Relaxed structures from a DFT study of these cases:
- Si on Ga's site with added H near the interface of amorphous SiO2 on amorphous InGaZnO4
- Si on Ga's site near the interface of amorphous SiO2 on amorphous InGaZnO4

They can include metastable forms and reference structures, such as a clean host or a free molecule. Learned potentials proposed many of the starting structures, and made any amorphous part.

A periodic cell (Ga19HIn20O150Si36Zn20, charge +4), relaxed in r2SCAN:
246
Lattice="11 0 0 0 11 0 0 0 26.3236" pbc="T T T"
Si 9.303 10.09 0.113
O 4.704 10.255 0.148
O 7.615 9.965 0.198
O 6.736 1.89 0.441
O 1.536 7.461 0.517
O 9.754 0.545 0.551
Zn 8.855 2.157 0.576
O 4.653 3.732 0.596
Zn 0.443 5.784 0.558
Ga 6.26 0.153 0.719
O 2.14 2.508 0.755
In 5.375 5.791 0.881
O 2.036 10.39 0.853
O 9.529 6.013 0.973
O 6.576 7.487 1.16
O 9.993 9.032 1.17
In 8.575 7.569 1.824
Ga 0.909 8.742 1.853
Zn 3.008 3.871 1.964
O 9.091 3.285 2.133
In 1.864 1.007 2.204
O 1.071 4.755 2.206
O 6.026 10.82 2.503
Zn 4.598 9.392 2.627
O 4.273 5.433 2.667
O 2.716 8.455 2.821
Ga 10.716 3.639 2.872
O 10.982 7.501 3.085
O 5.984 2.88 3.184
O 0.687 10.229 3.216
Zn 7.833 2.539 3.32
O 0.457 2.042 3.372
O 3.48 10.942 3.359
O 3.139 2.546 3.475
O 8.131 8.547 3.614
Zn 3.664 7.001 3.737
Ga 5.521 4.553 3.764
Zn 7.464 10.328 3.753
O 6.989 5.659 3.903
Zn 0.828 5.942 3.85
In 5.016 1.227 3.985
O 8.537 0.927 4.112
Ga 2.247 9.799 4.122
O 5.114 8.27 4.269
O 10.374 4.538 4.536
In 10.599 0.64 4.657
In 9.943 8.23 4.724
Zn 6.843 7.455 4.787
O 2.388 6.178 4.99
Ga 2.535 2.186 5.184
In 8.395 4.958 5.319
O 6.26 10.944 5.27
O 4.719 4.586 5.429
O 1.647 0.589 5.486
O 7.284 3.191 5.612
O 2.616 9.067 5.728
O 9.903 9.996 5.74
O 8.627 6.956 5.837
O 4.248 1.858 5.945
Zn 5.08 9.404 5.919
O 0.203 7.218 6.142
In 7.842 1.187 6.208
O 1.817 3.534 6.312
Zn 10.807 3.628 6.332
Ga 3.113 4.954 6.272
O 9.956 1.855 6.377
Ga 1.956 7.544 6.508
Ga 5.629 3.51 6.675
O 6.249 8.05 6.916
O 9.401 4.808 7.336
In 2.087 10.522 7.292
O 3.19 6.443 7.426
Ga 9.98 6.689 7.442
O 6.488 4.98 7.609
Zn 10.021 9.881 7.639
O 4.299 10.162 7.558
Ga 4.585 0.99 7.725
O 6.175 1.939 7.662
O 3.92 3.911 7.865
Zn 5.277 6.626 7.895
O 7.866 10.698 7.891
Ga 7.509 8.834 7.968
O 9.221 8.214 8.245
O 1.683 8.645 8.236
O 2.812 1.249 8.325
O 0.298 0.028 8.406
Zn 10.298 1.7 8.389
Ga 2.318 3.016 8.422
Ga 7.923 4.108 8.476
O 8.465 2.34 8.723
O 0.355 6.184 8.733
O 0.489 3.278 8.764
Ga 7.141 0.99 9.183
In 2.328 6.954 9.427
O 4.507 7.557 9.493
O 5.259 0.595 9.64
Zn 4.698 4.143 9.711
Ga 10.709 4.749 9.657
O 6.973 8.84 9.825
In 4.73 9.567 9.765
O 8.801 5.033 9.989
Zn 1.021 9.622 9.962
O 6.576 3.938 10.098
O 3.111 3.055 10.223
H 6.875 7.906 10.17
O 3.514 5.572 10.609
O 2.884 10.146 10.697
O 7.791 0.465 10.834
O 10.517 10.414 10.835
In 3.158 1.145 10.935
Si 7.437 5.067 10.975
O 6.597 6.441 10.97
O 1.486 8.005 11.105
In 8.652 9.536 11.183
O 0.507 4.975 11.302
Ga 4.804 6.704 11.427
O 9.778 2.472 11.467
Zn 2.324 4.252 11.533
O 9.219 7.545 11.688
Ga 10.705 0.917 11.908
O 1.351 1.706 11.971
In 7.805 2.241 11.963
O 4.751 8.5 12.046
O 5.776 2.371 12.329
In 0.202 6.921 12.373
O 7.649 4.431 12.451
Zn 10.543 3.846 12.626
In 2.723 8.941 12.786
O 3.627 0.986 13.007
O 7.637 9.399 13.048
O 4.597 5.629 13.087
O 9.885 10.927 13.334
O 2.247 6.838 13.387
Si 5.114 1.411 13.508
O 2.452 4.144 13.46
Zn 8.536 7.708 13.536
O 10.234 5.494 13.627
Ga 5.768 9.088 13.572
O 5.969 0.04 13.681
O 1.37 10.216 13.716
O 10.492 8.324 13.834
In 5.954 4.119 13.889
Si 3.137 5.582 13.923
In 1.971 2.029 14.002
O 8.229 1.97 14.107
O 10.857 2.597 14.105
Zn 7.909 0.031 14.158
Si 10.862 9.857 14.166
O 6.588 7.546 14.32
O 4.096 9.156 14.537
O 5.035 2.452 14.722
Si 9.503 2.516 15.011
Si 9.793 5.441 15.189
O 8.655 6.618 15.373
O 9.112 4.009 15.487
O 6.45 5.138 15.52
O 3.47 5.596 15.496
Si 6.996 6.616 15.605
O 10.413 10.092 15.714
O 2.146 2.001 15.98
O 0.061 5.671 16.129
Si 4.07 9.644 16.113
O 9.771 1.573 16.283
O 5.417 10.53 16.268
O 7.925 10.792 16.376
O 2.762 10.498 16.492
Si 9.541 0.026 16.695
Si 3.596 5.063 17.037
O 6.62 7.322 16.992
O 4.417 3.689 17.056
O 4.223 8.419 17.131
Si 6.528 0.152 17.243
Si 2.477 0.966 17.16
O 6.309 1.744 17.389
O 2.091 4.893 17.617
Si 0.588 5.494 17.645
Si 5.267 7.443 17.891
O 3.789 1.384 18.025
Si 4.973 2.495 17.969
O 4.458 6.057 17.986
O 1.229 0.905 18.178
O 9.888 10.752 18.226
O 0.6 6.981 18.281
O 10.577 4.54 18.479
O 6.545 10.467 18.7
Si 10.905 0.714 19.076
O 10.062 2.073 19.291
O 5.795 8.026 19.311
O 5.367 3.068 19.432
O 2.631 8.076 19.608
Si 1.173 7.373 19.73
Si 10.334 3.587 19.767
Si 5.912 9.556 19.884
O 4.383 9.93 20.279
O 3.131 4.018 20.406
O 0.309 0.052 20.474
O 0.193 8.415 20.485
O 1.337 6.024 20.596
O 0.66 3.507 20.674
Si 4.706 3.847 20.674
O 9.114 4.137 20.706
O 5.282 5.352 20.881
Si 3.361 8.816 20.857
Si 1.784 4.561 21.088
O 6.749 9.739 21.248
Si 0.644 9.729 21.331
O 2.218 9.594 21.697
O 4.08 7.665 21.759
O 4.94 3.012 22.04
Si 5.029 6.398 22.087
Si 8.82 3.97 22.286
O 7.527 3.053 22.549
O 6.494 6.956 22.453
O 1.944 4.657 22.691
O 10.854 9.821 22.719
O 6.079 0.829 22.831
Si 6.763 10.369 22.758
O 8.924 8.039 22.882
Si 6.099 2.425 22.989
O 10.16 3.403 22.998
O 8.555 5.401 23.09
O 8.342 10.608 23.088
Si 7.868 6.889 23.247
O 4.382 5.563 23.354
Si 9.456 9.489 23.405
O 6.086 9.399 23.848
Si 2.931 5.033 23.893
O 5.769 2.838 24.533
Si 10.585 3.402 24.557
O 2.329 6.312 24.718
O 0.746 2.321 24.834
O 2.977 3.686 24.823
O 7.582 6.944 24.863
O 9.713 9.495 24.999
O 2.798 9.073 25.094
O 2.986 0.9 25.197
O 10.894 4.897 25.175
O 9.147 3.136 25.319
Si 2.251 2.359 25.45
In 8.696 5.246 25.583
In 6.151 8.438 25.616
Si 2.725 7.546 25.687
Si 3.11 10.442 25.934
Si 5.95 3.194 26.092
O 4.284 7.263 26.158
O 6.88 4.536 26.314

A periodic cell (Ga19HIn20O150Si36Zn20, charge +1, net moment 1 μB), relaxed in r2SCAN:
246
Lattice="11 0 0 0 11 0 0 0 26.3236" pbc="T T T"
Si 9.317 10.103 0.123
O 4.723 10.29 0.107
O 7.624 9.991 0.191
O 6.725 1.908 0.421
O 9.774 0.562 0.507
O 1.541 7.478 0.512
Zn 8.842 2.164 0.611
O 4.642 3.758 0.581
Zn 0.451 5.784 0.581
Ga 6.27 0.172 0.724
O 2.127 2.528 0.725
O 2.058 10.432 0.808
In 5.399 5.814 0.916
O 9.549 6.016 1.005
O 6.648 7.479 1.153
O 9.996 9.035 1.173
In 8.637 7.567 1.91
Ga 0.886 8.739 1.881
Zn 2.993 3.898 1.952
In 1.837 1.022 2.176
O 9.059 3.242 2.199
O 1.054 4.758 2.224
O 6.025 10.828 2.493
Zn 4.559 9.418 2.616
O 4.279 5.442 2.669
O 2.653 8.478 2.824
Ga 10.682 3.647 2.9
O 10.928 7.496 3.101
O 0.678 10.275 3.143
O 6.003 2.893 3.181
O 3.465 10.955 3.307
O 0.483 2.075 3.417
O 3.143 2.563 3.414
Zn 7.849 2.514 3.466
Zn 3.628 7.022 3.717
O 8.149 8.575 3.679
Ga 5.533 4.559 3.772
Zn 7.381 10.32 3.831
O 7.001 5.673 3.917
Zn 0.787 5.937 3.9
In 4.993 1.248 3.96
Ga 2.208 9.864 4.133
O 8.525 0.856 4.237
O 5.091 8.279 4.196
O 10.332 4.561 4.553
In 10.596 0.625 4.663
Zn 6.798 7.46 4.784
In 9.95 8.202 4.806
O 2.394 6.176 4.965
Ga 2.471 2.223 5.103
O 6.156 10.956 5.277
O 1.699 0.566 5.391
O 4.739 4.63 5.44
In 8.373 4.993 5.391
O 7.265 3.202 5.634
O 2.611 9.041 5.701
O 10.478 9.878 5.818
O 4.188 1.909 5.872
O 8.574 7.014 5.911
Zn 4.996 9.392 5.878
O 0.202 7.042 6.149
O 1.789 3.557 6.254
Ga 3.1 4.949 6.253
In 7.849 1.223 6.352
O 10.025 1.843 6.353
Zn 10.778 3.64 6.363
Ga 1.929 7.536 6.515
Ga 5.607 3.529 6.694
O 6.146 7.987 6.84
In 1.905 10.492 7.233
O 9.362 4.822 7.39
O 3.166 6.42 7.426
Ga 10.006 6.653 7.525
O 4.229 10.15 7.537
Ga 4.438 0.98 7.567
O 6.054 1.865 7.605
O 8.016 10.509 7.631
O 6.434 4.962 7.719
Zn 9.933 9.884 7.676
O 3.899 3.885 7.848
Ga 7.515 8.73 7.785
Zn 5.217 6.598 7.906
O 2.7 1.236 8.199
O 1.658 8.6 8.216
O 9.195 8.128 8.336
Zn 10.268 1.658 8.38
Ga 2.297 3.003 8.406
O 8.412 2.302 8.495
O 0.261 10.988 8.487
Ga 7.874 4.119 8.615
O 0.464 3.252 8.729
O 0.377 6.146 8.793
Ga 6.749 1.541 9.372
In 2.324 6.932 9.439
O 4.463 7.574 9.498
In 4.628 9.607 9.647
O 5.017 0.679 9.695
Zn 4.755 4.054 9.716
Ga 10.741 4.686 9.679
O 6.876 8.89 9.665
O 6.556 3.369 9.956
H 6.787 7.966 10.049
Zn 0.934 9.611 9.979
O 8.84 4.992 10.053
O 3.068 3.022 10.196
O 3.617 5.524 10.591
O 2.816 10.105 10.738
O 7.616 0.749 10.793
O 6.637 6.44 10.777
In 3.156 1.118 10.949
In 8.392 9.834 10.876
O 10.371 10.354 10.894
O 1.417 7.96 11.108
O 0.58 4.938 11.311
Si 8.029 5.784 11.32
O 9.809 2.506 11.417
Ga 4.878 6.701 11.377
Zn 2.42 4.25 11.53
In 7.788 2.629 11.815
O 9.037 6.967 11.785
Ga 10.651 0.908 11.886
O 1.33 1.628 12.002
O 4.774 8.482 12.041
O 5.795 2.526 12.425
In 0.243 6.835 12.418
O 7.68 4.681 12.474
Zn 10.684 3.784 12.631
In 2.732 8.93 12.74
O 7.628 9.435 12.758
O 3.673 1.067 13.02
O 4.64 5.686 13.104
O 9.933 0.037 13.426
O 2.26 6.842 13.408
O 2.515 4.147 13.458
Zn 8.551 7.87 13.525
Ga 5.793 9.167 13.507
O 6.007 0.1 13.649
Si 5.158 1.49 13.553
O 10.437 8.377 13.646
O 10.356 5.42 13.69
Zn 7.957 0.162 13.831
O 1.388 10.163 13.753
In 5.972 4.156 13.937
Si 3.179 5.595 13.919
In 1.989 2.003 14.021
O 8.257 2.108 14
O 10.911 2.62 14.145
Si 10.858 9.862 14.143
O 6.704 7.754 14.397
O 4.12 9.208 14.503
O 5.088 2.466 14.813
Si 9.516 2.524 14.98
Si 9.829 5.423 15.216
O 8.717 6.624 15.379
O 6.446 5.27 15.506
O 3.482 5.607 15.503
O 9.15 3.999 15.554
Si 7.067 6.715 15.611
O 10.381 9.977 15.702
O 2.147 2.006 15.995
Si 4.097 9.675 16.079
O 9.759 1.51 16.206
O 0.091 5.684 16.163
O 5.415 10.592 16.263
O 7.922 10.754 16.432
O 2.782 10.498 16.5
Si 9.533 10.973 16.654
Si 3.634 5.095 17.044
O 6.706 7.369 17.037
O 4.438 3.717 17.08
O 4.281 8.437 17.084
Si 6.543 0.172 17.241
Si 2.507 0.977 17.157
O 6.351 1.77 17.405
O 2.136 4.948 17.656
Si 0.619 5.508 17.668
Si 5.317 7.48 17.877
O 3.826 1.389 18.024
Si 4.999 2.504 17.962
O 4.51 6.093 17.976
O 1.292 0.894 18.217
O 9.943 10.737 18.184
O 0.586 6.998 18.303
O 10.624 4.535 18.501
O 6.509 10.506 18.714
Si 10.94 0.693 19.051
O 10.1 2.058 19.27
O 5.789 8.06 19.321
O 5.387 3.074 19.435
O 2.622 8.095 19.614
Si 1.173 7.378 19.746
Si 10.363 3.562 19.768
Si 5.902 9.588 19.897
O 4.371 9.948 20.306
O 3.141 4.009 20.41
O 0.288 0.029 20.47
O 0.189 8.396 20.526
O 1.352 6.015 20.584
O 0.676 3.495 20.697
Si 4.719 3.845 20.674
O 9.128 4.1 20.692
O 5.284 5.354 20.88
Si 3.357 8.825 20.867
Si 1.798 4.559 21.093
Si 0.634 9.729 21.348
O 6.746 9.766 21.255
O 2.211 9.595 21.71
O 4.075 7.662 21.755
O 4.949 3.008 22.037
Si 5.038 6.405 22.085
Si 8.828 3.97 22.278
O 6.501 6.968 22.433
O 7.53 3.056 22.539
O 1.96 4.692 22.688
O 10.857 9.828 22.74
Si 6.77 10.37 22.778
O 6.084 0.834 22.857
O 8.921 8.055 22.868
Si 6.106 2.431 22.999
O 10.156 3.414 23.008
O 8.565 5.419 23.02
O 8.351 10.621 23.09
Si 7.878 6.891 23.231
O 4.4 5.566 23.35
Si 9.454 9.497 23.421
Si 2.944 5.055 23.899
O 6.103 9.385 23.852
O 5.769 2.871 24.527
Si 10.57 3.427 24.577
O 2.367 6.341 24.718
O 0.741 2.34 24.809
O 2.979 3.696 24.802
O 7.597 6.927 24.841
O 9.706 9.47 25.009
O 2.994 0.925 25.148
O 2.821 9.087 25.079
O 10.909 4.917 25.177
O 9.136 3.158 25.332
Si 2.244 2.373 25.429
In 8.71 5.261 25.636
In 6.2 8.453 25.639
Si 2.745 7.572 25.704
Si 3.13 10.471 25.907
Si 5.944 3.217 26.095
O 4.301 7.293 26.19
O 6.873 4.557 26.311

A periodic cell (Ga19HIn20O150Si36Zn20, charge +2), relaxed in r2SCAN:
246
Lattice="11 0 0 0 11 0 0 0 26.3236" pbc="T T T"
Si 9.321 10.1 0.124
O 4.717 10.278 0.122
O 7.627 9.969 0.214
O 6.727 1.896 0.437
O 9.774 0.557 0.519
O 1.54 7.474 0.519
Zn 8.857 2.16 0.572
O 4.643 3.741 0.587
Zn 0.439 5.789 0.565
Ga 6.27 0.157 0.724
O 2.136 2.516 0.751
O 2.058 10.413 0.849
In 5.372 5.798 0.885
O 9.533 6.041 0.972
O 6.577 7.493 1.156
O 10.003 9.041 1.185
In 8.579 7.585 1.825
Ga 0.902 8.739 1.869
Zn 2.997 3.88 1.968
O 9.077 3.301 2.129
In 1.864 1.015 2.206
O 1.067 4.755 2.209
O 6.028 10.812 2.502
Zn 4.6 9.39 2.648
O 4.271 5.436 2.666
O 2.717 8.464 2.824
Ga 10.7 3.635 2.864
O 10.987 7.499 3.096
O 5.98 2.875 3.166
O 0.694 10.236 3.205
Zn 7.838 2.534 3.324
O 0.453 2.043 3.369
O 3.49 10.945 3.358
O 3.137 2.547 3.468
O 8.128 8.542 3.618
Zn 3.655 7.004 3.746
Ga 5.519 4.543 3.76
Zn 7.466 10.324 3.761
O 6.982 5.653 3.899
Zn 0.816 5.931 3.871
In 5.026 1.227 3.991
O 8.539 0.915 4.114
Ga 2.246 9.818 4.131
O 5.114 8.263 4.274
O 10.371 4.535 4.532
In 10.601 0.64 4.661
In 9.941 8.22 4.734
Zn 6.843 7.445 4.797
O 2.39 6.167 4.985
Ga 2.542 2.183 5.181
In 8.39 4.945 5.316
O 6.261 10.938 5.272
O 4.715 4.577 5.423
O 1.665 0.576 5.463
O 7.275 3.181 5.589
O 2.607 9.054 5.721
O 9.938 9.982 5.743
O 8.622 6.943 5.828
O 4.254 1.858 5.94
Zn 5.083 9.398 5.927
O 0.203 7.175 6.128
In 7.852 1.19 6.217
O 1.821 3.531 6.301
Zn 10.81 3.625 6.337
Ga 3.113 4.951 6.272
O 9.96 1.86 6.358
Ga 1.945 7.544 6.527
Ga 5.621 3.497 6.672
O 6.253 8.038 6.912
O 9.395 4.794 7.324
In 2.089 10.515 7.296
O 3.191 6.435 7.422
Ga 9.983 6.667 7.443
O 6.493 4.969 7.593
O 4.291 10.152 7.551
Ga 4.599 0.973 7.741
O 6.18 1.935 7.651
Zn 10.041 9.866 7.656
O 3.924 3.909 7.87
Zn 5.276 6.619 7.904
O 7.872 10.681 7.876
Ga 7.512 8.821 7.971
O 9.225 8.196 8.224
O 1.673 8.62 8.22
O 2.826 1.252 8.315
O 0.326 0.028 8.37
Zn 10.316 1.678 8.384
Ga 2.325 3.01 8.43
Ga 7.918 4.084 8.477
O 8.471 2.313 8.688
O 0.36 6.165 8.723
O 0.493 3.274 8.751
Ga 7.165 0.959 9.188
In 2.33 6.955 9.434
O 4.498 7.558 9.485
O 5.289 0.573 9.617
Zn 4.705 4.126 9.73
Ga 10.712 4.739 9.662
O 6.972 8.823 9.817
In 4.744 9.56 9.805
O 8.806 5.01 9.969
Zn 1.017 9.632 9.988
O 6.59 3.93 10.086
O 3.106 3.049 10.231
H 6.883 7.888 10.164
O 3.521 5.563 10.608
O 2.888 10.154 10.694
O 7.798 0.439 10.837
O 10.498 10.418 10.829
O 6.581 6.425 10.941
In 3.107 1.148 10.971
Si 7.451 5.068 10.97
O 1.502 7.999 11.107
In 8.672 9.488 11.216
O 0.512 4.971 11.298
Ga 4.804 6.695 11.44
O 9.749 2.468 11.461
Zn 2.323 4.254 11.546
O 9.207 7.493 11.652
Ga 10.669 0.906 11.91
O 1.314 1.713 11.981
In 7.78 2.219 11.966
O 4.751 8.5 12.036
O 5.751 2.387 12.306
In 0.154 6.941 12.341
O 7.652 4.433 12.445
Zn 10.523 3.843 12.615
In 2.716 8.916 12.812
O 3.603 1.03 13.022
O 4.597 5.62 13.087
O 7.651 9.397 13.066
O 2.246 6.83 13.385
O 9.911 10.963 13.385
Si 5.106 1.432 13.505
O 2.454 4.139 13.47
Zn 8.578 7.713 13.54
O 5.953 0.061 13.642
O 10.245 5.492 13.628
Ga 5.794 9.106 13.56
O 1.391 10.228 13.732
O 10.529 8.338 13.841
In 5.97 4.113 13.901
Si 3.137 5.577 13.922
In 1.939 2.025 14.028
O 8.211 1.988 14.11
O 10.846 2.62 14.113
Zn 7.905 0.031 14.156
Si 10.878 9.87 14.18
O 6.529 7.548 14.33
O 4.099 9.169 14.528
O 5.058 2.454 14.731
Si 9.491 2.525 15.008
Si 9.782 5.448 15.179
O 8.642 6.627 15.351
O 9.107 4.018 15.499
O 6.45 5.139 15.531
O 3.465 5.604 15.498
Si 6.977 6.627 15.586
O 10.44 10.091 15.741
O 2.102 1.998 16.001
O 0.042 5.689 16.134
Si 4.076 9.653 16.099
O 9.759 1.581 16.283
O 5.425 10.539 16.26
O 7.931 10.792 16.387
O 2.77 10.498 16.495
Si 9.55 0.032 16.693
Si 3.595 5.073 17.037
O 6.637 7.317 16.999
O 4.395 3.691 17.064
O 4.237 8.427 17.119
Si 6.532 0.158 17.238
Si 2.47 0.968 17.161
O 6.311 1.75 17.392
O 2.087 4.922 17.623
Si 0.579 5.508 17.64
Si 5.277 7.449 17.88
O 3.791 1.376 18.029
Si 4.963 2.491 17.96
O 4.46 6.067 17.985
O 1.251 0.871 18.218
O 9.883 10.761 18.232
O 0.581 6.994 18.285
O 10.579 4.548 18.483
O 6.54 10.476 18.699
Si 10.912 0.706 19.084
O 10.076 2.075 19.293
O 5.793 8.034 19.308
O 5.366 3.068 19.426
O 2.621 8.094 19.598
Si 1.17 7.382 19.726
Si 10.34 3.587 19.763
Si 5.913 9.562 19.883
O 4.384 9.936 20.283
O 3.134 4.013 20.413
O 0.268 0.046 20.501
O 0.189 8.409 20.499
O 1.351 6.031 20.585
O 0.663 3.517 20.675
Si 4.711 3.843 20.67
O 9.117 4.134 20.703
Si 3.357 8.825 20.849
O 5.282 5.35 20.878
Si 1.788 4.57 21.085
O 6.753 9.744 21.244
Si 0.635 9.727 21.345
O 4.072 7.662 21.745
O 2.216 9.601 21.692
O 4.95 3.009 22.036
Si 5.026 6.4 22.08
Si 8.826 3.972 22.285
O 6.49 6.957 22.446
O 7.534 3.052 22.546
O 1.941 4.678 22.686
O 10.867 9.794 22.747
O 6.092 0.829 22.835
Si 6.774 10.364 22.761
O 8.917 8.038 22.883
Si 6.107 2.424 22.99
O 10.168 3.417 22.998
O 8.552 5.406 23.071
O 8.354 10.605 23.085
Si 7.862 6.886 23.247
O 4.378 5.567 23.348
Si 9.457 9.482 23.42
O 6.093 9.395 23.846
Si 2.924 5.051 23.892
O 5.769 2.846 24.53
Si 10.572 3.419 24.567
O 2.336 6.339 24.709
O 0.735 2.331 24.833
O 2.964 3.701 24.817
O 7.573 6.933 24.859
O 9.705 9.467 25.013
O 2.802 9.089 25.092
O 2.983 0.918 25.182
O 10.903 4.903 25.185
O 9.124 3.148 25.3
Si 2.239 2.372 25.447
In 8.701 5.246 25.607
In 6.164 8.451 25.617
Si 2.727 7.564 25.691
Si 3.121 10.463 25.928
Si 5.944 3.202 26.093
O 4.285 7.276 26.16
O 6.87 4.546 26.313

A periodic cell (Ga19HIn20O150Si36Zn20, charge +2), relaxed in r2SCAN:
246
Lattice="11 0 0 0 11 0 0 0 26.3236" pbc="T T T"
Si 9.351 10.087 0.094
O 4.746 10.299 0.126
O 7.658 9.995 0.21
O 9.845 0.546 0.433
Zn 8.914 2.131 0.448
O 6.777 1.916 0.469
Zn 0.479 5.824 0.53
O 1.59 7.491 0.511
O 4.696 3.733 0.627
Ga 6.298 0.169 0.728
O 2.158 2.516 0.728
O 2.081 10.413 0.806
In 5.44 5.815 0.928
O 9.577 6.038 0.988
O 6.679 7.488 1.147
O 10.044 9.051 1.162
Zn 3.025 3.895 1.94
In 8.667 7.603 1.878
Ga 0.942 8.768 1.86
O 9.143 3.254 2.026
In 1.861 1.01 2.168
O 1.112 4.772 2.163
O 6.045 10.876 2.51
Zn 4.586 9.452 2.64
O 4.299 5.455 2.674
Ga 10.749 3.638 2.785
O 2.702 8.508 2.837
O 10.971 7.515 3.07
O 0.71 10.288 3.143
Zn 7.92 2.407 3.15
O 3.48 10.988 3.321
O 0.489 2.067 3.363
O 6.128 2.909 3.411
O 3.201 2.603 3.453
O 8.183 8.623 3.646
Zn 3.681 7.059 3.732
Ga 5.512 4.586 3.811
Zn 0.842 5.955 3.827
O 6.974 5.708 3.853
Zn 7.392 10.342 3.851
In 4.999 1.266 4.004
O 8.53 0.918 4.206
O 5.136 8.322 4.228
Ga 2.225 9.889 4.15
O 10.378 4.542 4.428
In 10.614 0.663 4.673
Zn 6.84 7.507 4.828
In 9.985 8.239 4.758
O 2.407 6.218 4.938
Ga 2.53 2.251 5.147
In 8.452 5.009 5.145
O 6.172 10.999 5.292
O 1.721 0.61 5.404
O 4.716 4.664 5.472
O 2.661 9.083 5.716
O 8.601 6.986 5.779
O 10.569 9.889 5.776
O 4.234 1.957 5.951
Zn 5.011 9.421 5.95
O 7.353 3.403 6.053
O 0.211 7.06 6.107
O 1.768 3.6 6.207
In 7.801 1.272 6.334
Zn 10.802 3.635 6.279
Ga 3.058 5.006 6.262
O 9.995 1.873 6.353
Ga 1.921 7.585 6.498
Ga 5.479 3.55 6.777
O 6.183 8.025 6.869
O 9.439 4.868 7.202
In 1.917 10.513 7.257
O 3.124 6.467 7.427
Ga 9.993 6.709 7.466
O 8.093 10.545 7.462
Zn 9.948 9.873 7.623
O 4.242 10.176 7.614
Ga 4.434 0.999 7.733
O 6.022 1.93 7.726
O 3.769 3.92 7.87
O 6.273 4.962 7.88
Ga 7.443 8.865 7.928
Zn 5.246 6.698 7.996
Ga 7.95 4.095 8.063
O 2.653 1.269 8.201
O 1.57 8.618 8.18
O 9.154 8.154 8.256
Zn 10.212 1.638 8.397
O 0.238 -0.001 8.481
O 8.365 2.334 8.549
Ga 2.202 3.009 8.463
O 0.376 3.267 8.739
O 0.263 6.161 8.81
In 2.242 6.99 9.419
Ga 6.747 1.638 9.492
O 4.384 7.599 9.53
Zn 4.576 4.178 9.69
Ga 10.588 4.694 9.67
O 6.828 9.113 9.652
O 4.966 0.785 9.757
In 4.757 9.625 9.777
O 8.638 4.847 9.853
Zn 0.893 9.662 10.016
O 6.393 3.491 10.142
O 2.974 3.036 10.234
O 3.408 5.57 10.6
O 2.826 10.114 10.734
O 7.577 0.669 10.805
Si 7.275 4.733 10.836
O 6.403 6.07 10.762
H 8.726 6.958 10.887
O 10.317 10.369 10.912
In 3.129 1.128 11.01
In 8.358 9.669 10.969
O 1.388 7.997 11.11
O 0.379 4.944 11.324
Ga 4.772 6.707 11.338
O 9.72 2.407 11.532
Zn 2.225 4.259 11.53
O 9.154 7.543 11.526
Ga 10.641 0.849 11.967
O 1.297 1.625 12.04
O 4.753 8.475 12.044
In 7.796 2.159 12.228
O 7.606 4.324 12.371
In 0.189 6.883 12.407
O 5.726 2.365 12.478
Zn 10.436 3.823 12.661
In 2.713 8.941 12.74
O 7.596 9.451 12.917
O 3.577 0.946 13.086
O 4.543 5.641 13.07
O 2.192 6.841 13.409
O 2.401 4.154 13.456
Zn 8.489 7.782 13.49
Ga 5.769 9.107 13.54
O 9.885 10.987 13.503
Si 5.046 1.392 13.633
O 10.124 5.503 13.646
O 10.365 8.315 13.746
O 5.953 0.053 13.772
O 1.33 10.092 13.751
In 5.828 4.093 13.9
Si 3.101 5.586 13.914
In 1.93 2.049 14.053
O 10.832 2.641 14.165
Si 10.815 9.807 14.196
Zn 7.907 10.971 14.231
O 8.197 1.959 14.293
O 6.639 7.583 14.3
O 4.103 9.142 14.528
O 4.906 2.443 14.828
Si 9.523 2.504 15.116
Si 9.76 5.444 15.233
O 6.446 5.147 15.46
O 3.453 5.576 15.49
O 8.646 6.615 15.477
O 9.142 3.998 15.612
Si 6.99 6.623 15.583
O 10.399 9.954 15.775
O 2.051 2.031 16.032
O 0.079 5.697 16.11
Si 4.062 9.646 16.092
O 9.842 1.502 16.334
O 5.431 10.488 16.311
O 2.774 10.536 16.436
O 7.943 10.763 16.416
Si 9.571 10.957 16.729
Si 3.588 5.064 17.038
O 6.557 7.334 16.955
O 4.423 3.707 17.092
O 4.157 8.425 17.129
Si 2.466 0.978 17.155
Si 6.538 0.142 17.261
O 6.316 1.735 17.386
O 2.086 4.896 17.626
Si 0.586 5.499 17.63
Si 5.224 7.463 17.871
O 3.792 1.378 18.017
Si 4.974 2.483 17.963
O 4.427 6.074 17.991
O 1.272 0.82 18.231
O 0.59 6.98 18.288
O 9.906 10.702 18.269
O 10.578 4.535 18.455
O 6.566 10.491 18.734
Si 10.931 0.677 19.096
O 10.104 2.053 19.277
O 5.778 8.045 19.287
O 5.378 3.033 19.439
O 2.627 8.1 19.59
Si 10.355 3.572 19.738
Si 1.182 7.377 19.726
Si 5.917 9.562 19.892
O 4.388 9.942 20.288
O 3.154 4.001 20.431
O 0.287 0.045 20.526
O 0.202 8.405 20.5
O 0.68 3.524 20.65
O 1.38 6.032 20.59
Si 4.733 3.826 20.677
O 9.12 4.106 20.668
Si 3.367 8.82 20.846
O 5.31 5.335 20.861
Si 1.804 4.566 21.088
O 6.752 9.725 21.257
Si 0.652 9.716 21.355
O 4.086 7.648 21.724
O 2.231 9.585 21.703
O 4.981 3.007 22.051
Si 5.047 6.392 22.057
Si 8.845 3.963 22.255
O 6.503 6.962 22.422
O 7.568 3.028 22.542
O 1.954 4.674 22.693
O 6.11 0.82 22.848
O 8.93 8.028 22.833
O 10.888 9.78 22.758
Si 6.79 10.354 22.767
Si 6.139 2.415 23
O 10.209 3.44 22.952
O 8.564 5.401 23.015
O 8.375 10.597 23.073
Si 7.882 6.875 23.209
O 4.405 5.557 23.324
Si 9.466 9.46 23.401
Si 2.958 5.048 23.886
O 6.12 9.388 23.859
O 5.815 2.837 24.546
Si 10.608 3.462 24.52
O 2.393 6.336 24.719
O 0.765 2.369 24.803
O 3.016 3.701 24.814
O 7.609 6.922 24.824
O 9.688 9.405 24.995
O 10.927 4.943 25.15
O 2.87 9.083 25.074
O 3.007 0.921 25.151
O 9.15 3.19 25.237
Si 2.268 2.376 25.426
In 8.734 5.275 25.616
In 6.23 8.444 25.627
Si 2.789 7.568 25.694
Si 3.158 10.467 25.904
Si 5.985 3.212 26.105
O 4.342 7.279 26.184
O 6.903 4.56 26.313
